Relaxed structures from a DFT study of XeF2 adsorbed on hydroxylated α-Al2O3(0001), with 15.3 bridging OH per nm²

They can include metastable forms and reference structures, such as a clean host or a free molecule. Learned potentials proposed many of the starting structures, and made any amorphous part.

A slab (Al49F2H21O84Xe), relaxed in r2SCAN+rVV10 with the first 35 atoms held:
157
Lattice="12.5758 0 0 -6.2879 10.891 0 0 0 28" pbc="T T F"
Al 0.001 0 5
Al 8.085 1.556 5
Al 3.594 3.112 5
Al -0.897 4.668 5
Al 7.187 6.224 5
Al 2.696 7.78 5
Al -1.796 9.335 5
O 11.002 0.59 5.137
O 1.299 1.069 5.137
O 3.871 1.453 5.137
O 6.511 2.146 5.137
O 9.383 2.625 5.137
O -0.621 3.009 5.137
O 2.019 3.702 5.137
O 4.892 4.181 5.137
O 7.464 4.565 5.137
O -2.472 5.258 5.137
O 0.401 5.737 5.137
O 2.972 6.121 5.137
O 5.612 6.814 5.137
O -4.091 7.293 5.137
O -1.519 7.677 5.137
O 1.121 8.369 5.137
O 3.994 8.848 5.137
O 6.565 9.233 5.137
O -3.37 9.925 5.137
O -0.498 10.404 5.137
O 2.074 10.789 5.137
Al 5.391 1.038 6.002
Al 0.899 2.594 6.002
Al 8.984 4.149 6.002
Al 4.492 5.705 6.002
Al 0.001 7.261 6.002
Al -4.49 8.817 6.002
Al 3.594 10.373 6.002
Al 2.695 0.521 6.28
Al 10.781 2.075 6.28
Al 6.289 3.632 6.281
Al 1.798 5.187 6.282
Al -2.695 6.741 6.281
Al 5.39 8.298 6.282
Al 0.899 9.853 6.28
O 4.274 0.068 7.278
O 6.791 0.556 7.277
O 9.597 0.93 7.279
O -0.214 1.623 7.278
O 2.301 2.12 7.277
O 5.111 2.49 7.277
O 7.872 3.174 7.283
O 10.382 3.669 7.28
O 0.616 4.048 7.278
O 3.379 4.736 7.282
O 5.891 5.228 7.276
O 8.699 5.599 7.279
O -1.117 6.289 7.284
O 1.397 6.782 7.28
O 4.206 7.159 7.281
O 6.97 7.844 7.28
O -3.094 8.338 7.279
O -0.287 8.71 7.279
O 2.478 9.4 7.281
O 4.994 9.892 7.279
O -4.776 10.267 7.277
Al 7.185 6.222 8.149
Al -1.799 9.337 8.145
Al 0.002 0.002 8.151
Al 8.086 1.55 8.15
Al 3.599 3.115 8.155
Al -0.895 4.666 8.155
Al 2.693 7.777 8.155
Al 5.391 1.043 8.606
Al 0.906 2.6 8.61
Al 8.981 4.143 8.612
Al 4.488 5.709 8.616
Al -0.011 7.26 8.614
Al -4.493 8.817 8.609
Al 3.596 10.37 8.607
O 8.363 0.107 9.475
O 11.196 0.473 9.455
O 1.128 0.964 9.454
O 3.88 1.691 9.454
O 6.706 2.027 9.462
O 9.208 2.503 9.471
O -0.617 3.239 9.457
O 2.207 3.601 9.468
O 4.713 4.079 9.467
O 7.461 4.779 9.462
O -2.294 5.141 9.47
O 0.205 5.636 9.473
O 2.971 6.352 9.472
O 5.789 6.703 9.47
O 8.293 7.185 9.466
O -1.538 7.902 9.47
O 1.297 8.256 9.468
O 3.798 8.753 9.478
O 6.577 9.444 9.472
O -3.191 9.822 9.468
O -0.687 10.296 9.45
Al 2.718 0.559 10.39
Al 10.81 2.064 10.364
Al 6.299 3.611 10.392
Al 1.792 5.192 10.395
Al -2.71 6.738 10.38
Al 5.386 8.309 10.414
Al 0.87 9.838 10.379
Al 8.083 1.557 10.72
Al 3.585 3.156 10.733
Al -0.935 4.688 10.736
Al 7.144 6.219 10.715
Al 2.673 7.806 10.729
Al -1.828 9.37 10.708
Al -6.226 10.881 10.721
O 4.097 0.009 11.598
O 6.923 0.444 11.584
H 4.853 0.618 11.623
O 9.629 1.027 11.599
O -0.392 1.538 11.568
O 2.445 2.042 11.584
H 0.357 2.16 11.602
O 5.123 2.65 11.564
O 7.684 3.072 11.627
O 10.525 3.524 11.6
O 0.611 4.225 11.573
O 3.172 4.674 11.631
O 6.036 5.084 11.604
O 8.698 5.778 11.56
O -1.354 6.224 11.627
O 1.541 6.675 11.609
O 4.205 7.367 11.601
O 6.732 7.721 11.632
O -3.009 8.28 11.622
O -0.316 8.865 11.561
O 5.212 9.796 11.631
H 4.409 10.334 11.631
O -4.709 10.573 11.636
H 8.439 3.685 11.651
H 3.916 5.299 11.667
H -0.597 6.835 11.652
H 7.543 8.232 11.701
O 2.191 9.297 11.657
H 2.784 10.048 11.754
H -4.291 9.769 11.952
H 2.72 1.669 12.424
H 1.931 6.399 12.442
H 7.196 0.215 12.474
H 9.802 1.367 12.486
H 5.285 2.887 12.476
H -1.729 3.241 12.462
H 0.783 4.458 12.485
H 6.402 4.834 12.455
H 8.878 5.971 12.479
H 4.408 7.741 12.461
H -2.63 8.001 12.46
H -0.123 9.101 12.468
F 10.817 1.742 14.127
Xe -0.164 0.509 14.457
F -4.925 10.202 14.891

A slab (Al49F2H21O84Xe), relaxed in r2SCAN+rVV10 with the first 35 atoms held:
157
Lattice="12.5758 0 0 -6.2879 10.891 0 0 0 28" pbc="T T F"
Al 0.001 0 5
Al 8.085 1.556 5
Al 3.594 3.112 5
Al -0.897 4.668 5
Al 7.187 6.224 5
Al 2.696 7.78 5
Al -1.796 9.335 5
O 11.002 0.59 5.137
O 1.299 1.069 5.137
O 3.871 1.453 5.137
O 6.511 2.146 5.137
O 9.383 2.625 5.137
O -0.621 3.009 5.137
O 2.019 3.702 5.137
O 4.892 4.181 5.137
O 7.464 4.565 5.137
O -2.472 5.258 5.137
O 0.401 5.737 5.137
O 2.972 6.121 5.137
O 5.612 6.814 5.137
O -4.091 7.293 5.137
O -1.519 7.677 5.137
O 1.121 8.369 5.137
O 3.994 8.848 5.137
O 6.565 9.233 5.137
O -3.37 9.925 5.137
O -0.498 10.404 5.137
O 2.074 10.789 5.137
Al 5.391 1.038 6.002
Al 0.899 2.594 6.002
Al 8.984 4.149 6.002
Al 4.492 5.705 6.002
Al 0.001 7.261 6.002
Al -4.49 8.817 6.002
Al 3.594 10.373 6.002
Al 2.696 0.519 6.281
Al 10.779 2.075 6.281
Al 6.289 3.631 6.281
Al 1.797 5.187 6.281
Al -2.694 6.742 6.28
Al 5.39 8.298 6.281
Al 0.899 9.854 6.281
O 4.276 0.066 7.28
O 6.79 0.559 7.278
O 9.598 0.932 7.279
O -0.216 1.621 7.282
O 2.297 2.116 7.28
O 5.106 2.489 7.279
O 7.868 3.178 7.28
O 10.382 3.671 7.277
O 0.615 4.045 7.28
O 3.376 4.732 7.283
O 5.889 5.227 7.279
O 8.698 5.601 7.278
O -1.113 6.289 7.279
O 1.399 6.783 7.279
O 4.208 7.156 7.279
O 6.97 7.845 7.281
O -3.092 8.338 7.277
O -0.283 8.712 7.279
O 2.479 9.4 7.281
O 4.992 9.894 7.277
O -4.775 10.268 7.279
Al -1.794 9.334 8.149
Al 6.288 10.889 8.149
Al 8.086 1.556 8.152
Al 3.595 3.11 8.155
Al -0.898 4.668 8.15
Al 7.187 6.223 8.151
Al 2.696 7.778 8.151
Al 5.389 1.038 8.612
Al 0.895 2.594 8.61
Al 8.979 4.152 8.611
Al 4.488 5.705 8.613
Al -0.002 7.262 8.612
Al -4.492 8.818 8.61
Al 3.59 10.374 8.612
O 8.362 0.121 9.467
O 11.184 0.475 9.469
O 1.115 0.963 9.467
O 3.869 1.677 9.463
O 6.694 2.033 9.467
O 9.194 2.519 9.461
O -0.623 3.235 9.464
O 2.198 3.586 9.478
O 4.703 4.075 9.469
O 7.46 4.789 9.463
O -2.289 5.15 9.46
O 0.215 5.633 9.468
O 2.97 6.344 9.465
O 5.795 6.702 9.468
O 8.297 7.189 9.466
O -1.521 7.899 9.463
O 1.306 8.257 9.47
O 3.808 8.745 9.467
O 6.564 9.456 9.463
O -3.183 9.813 9.462
O -0.681 10.298 9.464
Al 2.702 0.518 10.383
Al 10.77 2.076 10.385
Al 6.289 3.629 10.388
Al 1.798 5.185 10.388
Al -2.696 6.741 10.386
Al 5.391 8.298 10.384
Al 0.9 9.853 10.39
Al 12.563 0.018 10.718
Al 8.063 1.575 10.724
Al 3.572 3.129 10.732
Al -0.927 4.687 10.72
Al 7.162 6.243 10.723
Al 2.673 7.801 10.723
Al -1.815 9.353 10.718
O 6.937 0.443 11.61
O 9.604 1.108 11.583
O -0.414 1.56 11.589
O 2.46 1.991 11.628
H 0.323 2.194 11.559
O 5.117 2.654 11.566
O 7.663 3.1 11.624
O 10.513 3.562 11.587
H 8.42 3.71 11.64
O 0.612 4.216 11.587
O 3.17 4.654 11.631
O 6.037 5.112 11.609
H 3.928 5.264 11.65
O 8.704 5.771 11.565
O -1.323 6.209 11.628
O 1.554 6.665 11.618
H -0.575 6.83 11.649
O 4.216 7.33 11.569
O 6.764 7.768 11.627
O -2.946 8.226 11.607
H 7.525 8.374 11.637
O -0.276 8.875 11.567
O 2.272 9.321 11.63
O 5.155 9.785 11.623
O -4.758 10.437 11.564
O -2.216 10.872 11.621
H 4.826 0.595 11.652
H 3.021 9.941 11.66
H 7.327 0.165 12.442
H 2.873 1.671 12.436
H 6.428 4.824 12.438
H 1.974 6.381 12.433
H -2.559 7.944 12.439
H 5.576 9.467 12.425
H 9.756 1.412 12.479
H 5.289 2.881 12.479
H -1.778 3.328 12.476
H 0.735 4.578 12.465
H 8.879 6.01 12.474
H 4.38 7.591 12.475
H -0.114 9.136 12.474
H -4.482 10.586 12.468
F -1.372 2.599 14.332
Xe 0.467 1.793 14.447
F 2.3 0.975 14.546

A slab (Al49F2H21O84Xe), relaxed in r2SCAN+rVV10 with the first 35 atoms held:
157
Lattice="12.5758 0 0 -6.2879 10.891 0 0 0 28" pbc="T T F"
Al 0.001 0 5
Al 8.085 1.556 5
Al 3.594 3.112 5
Al -0.897 4.668 5
Al 7.187 6.224 5
Al 2.696 7.78 5
Al -1.796 9.335 5
O 11.002 0.59 5.137
O 1.299 1.069 5.137
O 3.871 1.453 5.137
O 6.511 2.146 5.137
O 9.383 2.625 5.137
O -0.621 3.009 5.137
O 2.019 3.702 5.137
O 4.892 4.181 5.137
O 7.464 4.565 5.137
O -2.472 5.258 5.137
O 0.401 5.737 5.137
O 2.972 6.121 5.137
O 5.612 6.814 5.137
O -4.091 7.293 5.137
O -1.519 7.677 5.137
O 1.121 8.369 5.137
O 3.994 8.848 5.137
O 6.565 9.233 5.137
O -3.37 9.925 5.137
O -0.498 10.404 5.137
O 2.074 10.789 5.137
Al 5.391 1.038 6.002
Al 0.899 2.594 6.002
Al 8.984 4.149 6.002
Al 4.492 5.705 6.002
Al 0.001 7.261 6.002
Al -4.49 8.817 6.002
Al 3.594 10.373 6.002
Al 2.696 0.519 6.281
Al 10.78 2.075 6.281
Al 6.289 3.631 6.281
Al 1.797 5.188 6.282
Al -2.695 6.743 6.28
Al 5.39 8.299 6.282
Al 0.899 9.854 6.28
O 4.275 0.066 7.279
O 6.79 0.559 7.277
O 9.599 0.933 7.279
O -0.216 1.622 7.282
O 2.297 2.117 7.281
O 5.107 2.489 7.278
O 7.869 3.177 7.28
O 10.383 3.67 7.278
O 0.616 4.044 7.28
O 3.374 4.731 7.284
O 5.889 5.226 7.279
O 8.698 5.6 7.278
O -1.115 6.289 7.278
O 1.399 6.783 7.277
O 4.207 7.155 7.28
O 6.969 7.845 7.281
O -3.093 8.338 7.276
O -0.283 8.712 7.277
O 2.48 9.401 7.28
O 4.993 9.895 7.279
O -4.775 10.269 7.279
Al -0.896 4.669 8.147
Al -1.795 9.333 8.149
Al 8.087 1.554 8.151
Al 3.596 3.11 8.153
Al 7.186 6.221 8.151
Al 2.695 7.779 8.153
Al -6.287 10.89 8.153
Al 5.39 1.037 8.61
Al 0.896 2.595 8.613
Al 8.979 4.149 8.61
Al 4.486 5.707 8.614
Al -0.001 7.263 8.611
Al -4.495 8.816 8.61
Al 3.592 10.373 8.613
O 8.361 0.121 9.463
O 11.188 0.479 9.472
O 1.112 0.965 9.467
O 3.869 1.677 9.459
O 6.697 2.034 9.465
O 9.198 2.52 9.466
O -0.619 3.233 9.47
O 2.193 3.586 9.491
O 4.703 4.074 9.467
O 7.461 4.788 9.462
O -2.29 5.146 9.461
O 0.213 5.633 9.461
O 2.968 6.343 9.467
O 5.795 6.701 9.469
O 8.297 7.187 9.464
O -1.522 7.899 9.46
O 1.306 8.26 9.464
O 3.809 8.744 9.467
O 6.565 9.457 9.465
O -3.187 9.812 9.462
O -0.683 10.298 9.463
Al 2.697 0.513 10.374
Al 10.78 2.073 10.39
Al 6.292 3.63 10.384
Al 1.793 5.19 10.401
Al -2.697 6.741 10.384
Al 5.392 8.298 10.39
Al 0.9 9.851 10.386
Al 12.558 0.021 10.728
Al 8.063 1.575 10.722
Al 3.576 3.128 10.725
Al -0.928 4.687 10.709
Al 7.163 6.244 10.723
Al 2.675 7.8 10.726
Al -1.818 9.351 10.718
O 6.936 0.444 11.607
H 4.837 0.587 11.637
O 9.604 1.099 11.569
O -0.421 1.544 11.636
O 2.476 1.983 11.633
O 5.122 2.651 11.559
O 7.662 3.096 11.628
O -2.051 3.557 11.605
O 0.595 4.26 11.625
O 3.175 4.653 11.629
O 6.039 5.11 11.609
H 3.921 5.277 11.649
O 8.705 5.765 11.565
O -1.325 6.212 11.619
O 1.544 6.677 11.602
H -0.579 6.835 11.635
O 4.217 7.323 11.569
O 6.765 7.766 11.628
O -2.948 8.223 11.603
O -0.278 8.877 11.564
O 2.272 9.323 11.627
O 5.144 9.78 11.613
O -4.763 10.44 11.569
O -2.213 10.875 11.616
H 0.331 2.158 11.667
H 8.417 3.71 11.65
H 7.519 8.379 11.651
H 3.024 9.939 11.651
H 7.322 0.157 12.438
H 2.931 1.588 12.386
H -1.649 3.284 12.433
H 0.618 4.779 12.435
H 6.435 4.82 12.434
H -2.566 7.948 12.44
H 5.537 9.494 12.441
H 9.769 1.358 12.475
H 5.326 2.845 12.473
H 8.878 6.019 12.471
H 1.847 6.436 12.482
H 4.376 7.574 12.478
H -0.11 9.118 12.474
H -4.586 10.694 12.476
F 1.428 5.331 14.277
Xe 2.144 3.45 14.427
F 2.843 1.576 14.568
